Relaxed structures from a DFT study of an O vacancy near the interface of amorphous HfO2 on amorphous Al2O3

They can include metastable forms and reference structures, such as a clean host or a free molecule. Learned potentials proposed many of the starting structures, and made any amorphous part.

A reaction's end (Al52H2Hf40O157, charge +2), relaxed in HSE06:
251
Lattice="11 0 0 0 11 0 0 0 23.3476" pbc="T T T"
Al 3.31 7.167 0.016
O 0.757 4.521 0.148
Hf 0.047 6.555 0.233
Hf 1.196 9.507 0.336
Hf 4.695 2.291 0.422
O 2.416 0.174 0.539
O 9.678 3.072 0.507
O 3.759 5.462 0.528
O 7.127 7.27 0.603
Hf 8.174 1.838 0.797
Hf 4.519 9.992 0.971
Hf 8.073 8.941 1.082
O 1.741 7.613 1.168
O 10.056 8.227 1.154
O 4.418 7.829 1.332
O 8.588 10.981 1.489
O 7.463 4.991 1.564
O 0.995 1.938 1.68
Hf 5.349 5.817 1.84
O 6.318 9.822 1.81
O 5.061 3.755 1.947
O 4.401 1.157 2.006
O 10.182 5.639 2.009
Hf 0.077 3.768 2.132
O 0.881 9.858 2.356
O 7.072 1.762 2.629
O 3.434 9.93 2.647
Hf 2.347 0.715 2.746
O 1.64 4.4 3.048
Hf 2.89 7.993 3.054
Hf 10.663 8.338 3.143
O 8.447 9.022 3.171
Hf 8.438 5.26 3.282
O 3.9 6.275 3.317
Hf 7.398 10.884 3.353
O 9.54 3.483 3.518
O 6.608 6.45 3.506
Hf 5.281 2.625 3.635
O 1.175 7.19 3.714
O 3.482 1.808 4.145
O 9.415 6.95 4.193
O 7.094 3.979 4.339
O 8.962 0.569 4.494
O 1.256 0.849 4.453
O 4.509 4.215 4.603
Hf 2.609 5.143 4.583
Hf 7.47 7.915 4.737
O 6.381 9.75 4.759
Hf 8.389 2.523 5.031
O 3.226 8.52 4.952
O 10.76 9.149 4.988
O 6.444 1.577 5.153
Hf 10.755 0.1 5.474
O 1.895 3.509 5.578
Hf 5.726 5.532 5.626
O 7.736 6.053 5.803
O 5.76 7.569 5.866
O 1.318 6.032 6.05
Hf 4.655 9.26 5.992
O 4.171 0.245 6.104
Hf 2.609 1.62 6.074
O 10.038 5.081 6.143
Hf 10.522 7.172 6.075
O 10.283 2.081 6.196
O 8.581 8.587 6.242
O 3.805 5.864 6.423
O 1.398 0.019 6.838
O 8.096 3.165 6.913
O 4.345 2.808 7.01
Hf 0.616 4.124 7.001
Hf 5.659 1.244 7.115
O 0.92 8.19 7.333
O 9.883 10.613 7.433
O 7.718 0.802 7.492
O 6.249 4.982 7.538
Hf 8.405 5.106 7.494
Hf 2.566 6.914 7.601
Hf 7.91 9.82 7.575
O 5.856 10.1 7.729
O 1.581 2.435 7.83
O 9.603 6.907 7.875
O 3.713 8.652 7.855
Hf 9.403 1.802 8.066
Hf 0.634 9.929 8.343
O 10.039 3.812 8.432
O 1.461 5.365 8.422
Hf 4.874 3.988 8.632
O 3.817 0.814 8.664
O 5.983 2.281 8.922
O 4.069 5.902 9.241
Hf 4.221 10 9.321
O 10.996 0.82 9.381
O 8.309 9.171 9.38
Hf 2.15 1.686 9.61
O 8.348 5.504 9.58
O 3.147 3.533 9.697
O 2.107 10.335 9.733
Hf 9.477 7.319 9.845
O 8.873 2.158 10.012
O 0.004 8.687 9.951
O 2.272 7.306 10.054
H 5.834 8.305 10.079
Hf 2.093 5.186 10.29
O 5.842 10.788 10.44
O 0.764 3.697 10.533
Hf 9.57 4.034 10.522
Hf 5.593 1.792 10.834
O 5.6 3.89 10.762
Hf 4.295 7.126 10.81
O 10.589 6.008 10.977
H 6.872 6.386 11.036
O 3.719 9.003 11.147
Hf 7.339 9.642 11.14
O 3.708 1.459 11.209
Hf 10.208 0.872 11.301
Hf 1.523 8.955 11.383
O 8.363 7.821 11.482
O 1.274 1.427 11.601
O 8.21 0.316 11.779
O 6.298 6.326 11.827
O 3.277 5.91 12.018
O 10.17 2.709 12.138
Al 6.517 4.394 12.141
O 8.258 4.369 12.064
O 10.952 10.118 12.122
Al 0.881 3.151 12.24
Al 2.752 1.202 12.716
O 6.437 2.234 12.68
Al 10.81 6.255 12.743
O 1.157 7.447 12.806
O 0.732 4.776 13.05
Al 7.582 7.283 13.026
O 6.878 9.039 13.006
O 2.136 10.439 13.175
Al 8.134 1.386 13.344
O 2.26 2.884 13.352
O 9.137 6.296 13.525
O 4.263 0.65 13.618
Al 2.776 6.601 13.644
O 9.814 0.747 13.674
O 6.613 4.649 13.885
O 3.571 8.203 13.94
Al 0.326 10.679 13.888
Al 8.409 4.56 14.007
Al 5.602 1.594 14.192
Al 3.592 10.02 14.245
O 8.626 2.822 14.32
O 6.993 0.501 14.44
O 4.406 5.907 14.453
Al 1.545 4.076 14.675
O 6.795 7.267 14.72
Al 6.841 9.742 14.654
O 0.863 1.196 14.879
Al 10.225 2.12 14.923
Al 4.917 7.568 15.015
O 1.973 5.826 15.068
Al 5.404 4.664 15.152
O 5.191 9.497 15.246
O 10.815 9.636 15.211
O 10.831 3.833 15.293
O 5.215 2.866 15.356
O 8.215 9.196 15.61
O 3.056 10.79 15.75
O 8.433 5.213 15.798
Al 8.206 7.325 15.929
Al 2.192 1.331 16.04
O 2.394 3.18 15.985
O 9.977 7.09 16.199
O 9.636 1.212 16.318
Al 10.238 5.186 16.433
Al 9.326 10.416 16.364
Al 0.059 8.458 16.509
O 4.352 7.379 16.67
Al 2.246 6.245 16.817
O 5.866 4.904 16.886
Al 4.34 10.326 16.994
Al 5.502 2.437 17.128
O 1.63 7.919 17.144
O 5.281 0.767 17.173
O 7.247 2.853 17.34
Al 7.652 4.653 17.337
O 0.709 5.502 17.348
O 7.364 7.189 17.501
Al 8.502 1.655 17.564
O 10.355 9.7 17.632
O 8.015 10.973 17.608
O 2.485 1.541 17.742
Al 2.546 3.38 17.781
Al 5.626 7.657 17.83
O 9.577 4.366 17.919
O 3.198 5.18 17.87
O 5.548 9.384 18.016
O 2.968 10.077 18.194
O 4.409 3.176 18.394
Al 4.904 4.997 18.45
Al 2.126 8.662 18.682
Al 6.915 10.234 18.725
O 1.174 3.55 18.94
Al 0.158 5.051 19.037
O 9.121 2.055 19.131
O 7.626 5.126 19.071
O 5.324 6.599 19.175
Al 10.704 10.384 19.238
Al 2.687 0.511 19.253
Al 8.02 6.959 19.287
O 9.744 6.859 19.506
O 7.665 8.844 19.526
O 0.863 0.64 19.559
Al 8.825 3.838 19.587
O 0.683 8.988 19.664
O 3.066 7.931 19.944
O 1.134 6.261 19.953
O 6.709 0.435 20.085
Al 1.01 2.318 20.197
O 2.763 2.006 20.271
O 5.359 4.445 20.254
Al 3.984 3.226 20.388
O 9.452 10.786 20.384
Al 8.269 1.286 20.534
O 10.278 4.223 20.538
Al 0.017 7.556 20.45
O 3.786 10.653 20.534
Al 2.699 6.323 20.783
O 7.851 3.049 20.872
Al 5.72 6.096 20.981
O 7.273 6.973 21.016
O 2.995 4.548 21.123
Al 3.984 8.901 21.142
Al 7.251 8.711 21.232
Al 5.289 0.313 21.25
O 5.074 2.257 21.419
O 5.669 9.384 21.535
Al 6.393 3.496 21.642
O 4.325 6.98 21.717
O 0.492 2.422 21.909
Al 9.55 10.631 22.128
O 0.07 8.089 22.162
O 8.482 1.01 22.309
Al 10.38 3.872 22.348
O 6.38 5.101 22.407
O 1.941 6.358 22.427
O 8.395 9.317 22.44
O 9.445 5.538 22.718
O 3.123 8.979 22.784
Al 2.512 4.577 22.894
O 0.079 10.956 22.889
O 5.167 0.4 23.03
O 2.83 2.814 23.229
Al 1.354 1.569 23.284
O 6.627 2.728 23.3
Al 7.771 5.745 23.301

A reaction's end (Al52H2Hf40O157, charge +2), relaxed in HSE06:
251
Lattice="11 0 0 0 11 0 0 0 23.3476" pbc="T T T"
Al 3.313 7.142 0.037
O 0.745 4.484 0.147
Hf 0.051 6.517 0.249
Hf 1.186 9.46 0.316
Hf 4.674 2.227 0.429
O 9.66 3.054 0.505
O 3.764 5.424 0.539
O 2.42 0.121 0.579
O 7.121 7.233 0.62
Hf 8.151 1.823 0.789
Hf 8.056 8.916 1.044
Hf 4.481 9.971 1.042
O 10.043 8.194 1.14
O 1.767 7.595 1.197
O 4.397 7.798 1.381
O 8.577 10.965 1.471
O 7.46 4.947 1.571
O 0.956 1.878 1.681
Hf 5.355 5.744 1.831
O 6.313 9.795 1.78
O 4.394 1.064 2.026
O 5.047 3.686 1.961
O 10.174 5.579 2.007
Hf 0.038 3.704 2.11
O 0.853 9.876 2.324
O 7.053 1.734 2.629
Hf 2.302 0.658 2.763
O 3.432 9.855 2.82
O 1.663 4.334 2.955
Hf 2.877 7.909 3.11
Hf 10.631 8.389 3.123
O 8.437 9.01 3.137
Hf 8.461 5.241 3.287
O 3.901 6.21 3.341
Hf 7.402 10.86 3.326
O 9.537 3.45 3.531
O 6.606 6.403 3.501
Hf 5.268 2.534 3.651
O 1.123 7.226 3.656
O 3.416 1.823 4.116
O 9.413 6.958 4.152
O 7.111 3.97 4.365
O 8.945 0.525 4.487
O 1.244 0.771 4.477
Hf 2.624 4.942 4.5
O 4.547 4.158 4.569
Hf 7.47 7.914 4.7
O 6.314 9.706 4.653
O 10.752 9.141 4.983
Hf 8.382 2.48 5.057
O 6.44 1.555 5.198
O 3.175 8.163 5.255
Hf 10.723 0.077 5.515
Hf 5.821 5.494 5.518
O 1.797 3.451 5.571
O 7.812 6.064 5.758
O 5.735 7.517 5.8
O 1.389 6.011 5.879
Hf 4.696 9.293 5.976
O 4.14 0.216 6.051
Hf 2.579 1.588 6.084
Hf 10.476 7.22 6.076
O 10.243 2.013 6.182
O 10.121 5.138 6.204
O 8.555 8.65 6.184
O 3.922 5.53 6.607
O 1.399 0.007 6.892
O 4.262 2.743 6.861
O 8.159 3.174 6.922
Hf 0.706 4.223 7.086
Hf 2.664 7.074 7.124
Hf 5.619 1.221 7.218
O 0.907 8.205 7.28
O 9.907 10.589 7.445
O 6.347 4.99 7.453
Hf 8.463 5.118 7.506
O 7.705 0.796 7.619
Hf 7.946 9.8 7.646
O 5.874 10.073 7.62
H 6.963 7.549 7.759
O 3.706 8.7 7.831
O 1.597 2.469 7.861
O 9.575 7.012 7.877
Hf 9.428 1.809 8.085
Hf 4.713 4.165 8.253
O 10.115 3.839 8.435
O 1.583 5.619 8.386
Hf 0.659 9.923 8.4
H 6.752 7.756 8.453
O 3.895 0.782 8.662
O 5.888 2.541 8.814
O 4.036 6.034 9.311
O 10.989 0.8 9.398
Hf 4.284 9.909 9.417
O 8.51 9.317 9.459
Hf 2.171 1.626 9.631
O 3.269 3.515 9.593
O 8.414 5.529 9.553
O 2.131 10.418 9.782
Hf 9.479 7.342 9.904
O 8.892 2.22 10.009
O 0.256 8.505 9.995
O 5.809 8.509 10.102
Hf 2.279 5.115 10.19
O 5.834 0.009 10.419
O 0.895 3.723 10.519
Hf 9.576 4.095 10.546
Hf 5.491 2.051 10.767
O 5.521 4.095 10.911
Hf 4.706 7.031 10.905
O 3.426 8.64 10.935
O 10.555 6.009 11.021
Hf 7.274 9.692 11.108
O 3.643 1.555 11.234
Hf 10.151 0.946 11.323
O 8.432 7.921 11.518
O 1.245 1.445 11.636
Hf 1.456 9.057 11.58
O 8.232 0.35 11.789
O 3.091 6.064 11.853
O 10.195 2.801 12.122
O 8.256 4.434 12.066
Al 6.535 4.716 12.14
O 6.248 6.488 12.08
O 10.887 10.174 12.148
Al 0.906 3.212 12.24
O 6.399 2.113 12.634
Al 2.718 1.251 12.745
Al 10.756 6.267 12.78
O 1.077 7.497 12.85
Al 7.554 7.361 13.002
O 6.859 9.119 13.006
O 0.714 4.812 13.096
O 2.098 10.443 13.199
Al 8.057 1.387 13.334
O 2.258 2.932 13.375
O 4.199 0.645 13.63
O 9.098 6.331 13.567
Al 2.727 6.612 13.592
O 9.791 0.811 13.67
O 6.595 4.598 13.91
O 3.553 8.214 13.897
Al 0.262 10.739 13.919
Al 8.379 4.572 14.02
Al 5.57 1.584 14.142
O 8.594 2.834 14.304
Al 3.572 10.03 14.28
O 4.364 5.878 14.369
O 6.96 0.512 14.499
Al 1.512 4.113 14.698
O 6.76 7.318 14.735
Al 6.809 9.745 14.672
O 0.844 1.226 14.883
Al 10.181 2.156 14.923
Al 4.894 7.541 14.969
Al 5.346 4.626 15.122
O 1.963 5.863 15.069
O 10.786 9.66 15.219
O 10.8 3.852 15.316
O 5.144 9.503 15.263
O 5.166 2.817 15.364
O 8.193 9.203 15.627
O 8.415 5.223 15.814
O 3.032 10.811 15.777
Al 8.185 7.327 15.914
O 2.364 3.203 16
Al 2.164 1.354 16.051
O 9.958 7.104 16.216
O 9.614 1.223 16.317
Al 9.292 10.426 16.375
Al 10.22 5.208 16.453
Al 0.038 8.472 16.513
O 4.303 7.324 16.626
Al 2.258 6.269 16.815
O 5.813 4.896 16.864
Al 4.311 10.321 17.013
Al 5.477 2.408 17.135
O 1.609 7.934 17.157
O 5.277 0.735 17.316
O 7.217 2.863 17.334
Al 7.598 4.671 17.325
O 0.709 5.514 17.353
O 7.333 7.158 17.488
Al 8.473 1.665 17.556
O 10.334 9.71 17.637
O 7.986 10.985 17.608
O 2.469 1.549 17.752
Al 2.522 3.392 17.791
Al 5.585 7.612 17.792
O 9.579 4.387 17.947
O 3.172 5.181 17.893
O 5.504 9.334 17.998
O 2.941 10.07 18.211
O 4.389 3.17 18.405
Al 4.878 4.979 18.448
Al 2.096 8.659 18.704
Al 6.844 10.25 18.689
O 1.159 3.545 18.956
Al 0.14 5.039 19.032
O 9.086 2.058 19.126
O 7.591 5.12 19.065
O 5.291 6.58 19.165
Al 10.681 10.382 19.238
Al 2.669 0.507 19.258
Al 7.991 6.966 19.267
O 9.708 6.871 19.526
O 7.636 8.859 19.486
O 0.844 0.635 19.559
Al 8.797 3.839 19.585
O 0.652 8.984 19.682
O 1.099 6.24 19.985
O 3.031 7.914 19.966
O 6.681 0.422 20.095
Al 0.992 2.307 20.202
O 2.744 1.991 20.286
O 5.339 4.429 20.273
Al 3.967 3.207 20.393
O 9.434 10.792 20.385
Al 8.24 1.279 20.524
O 10.254 4.204 20.545
Al 10.992 7.547 20.463
O 3.753 10.634 20.553
Al 2.674 6.301 20.8
O 7.825 3.042 20.878
Al 5.708 6.088 20.976
O 7.247 6.981 20.996
O 2.975 4.523 21.141
Al 7.241 8.722 21.188
Al 3.968 8.88 21.153
Al 5.265 0.281 21.26
O 5.046 2.234 21.445
O 5.656 9.367 21.514
Al 6.365 3.484 21.648
O 4.311 6.957 21.728
O 0.478 2.397 21.917
Al 9.545 10.635 22.122
O 0.094 8.069 22.183
O 8.467 1.005 22.309
Al 10.372 3.85 22.337
O 6.38 5.093 22.413
O 8.392 9.305 22.415
O 1.938 6.328 22.461
O 9.446 5.527 22.727
O 3.127 8.953 22.808
Al 2.504 4.539 22.908
O 0.09 10.94 22.875
O 5.133 0.341 23.047
Al 1.334 1.517 23.286
O 6.595 2.703 23.307
O 2.811 2.77 23.254
Al 7.773 5.715 23.312
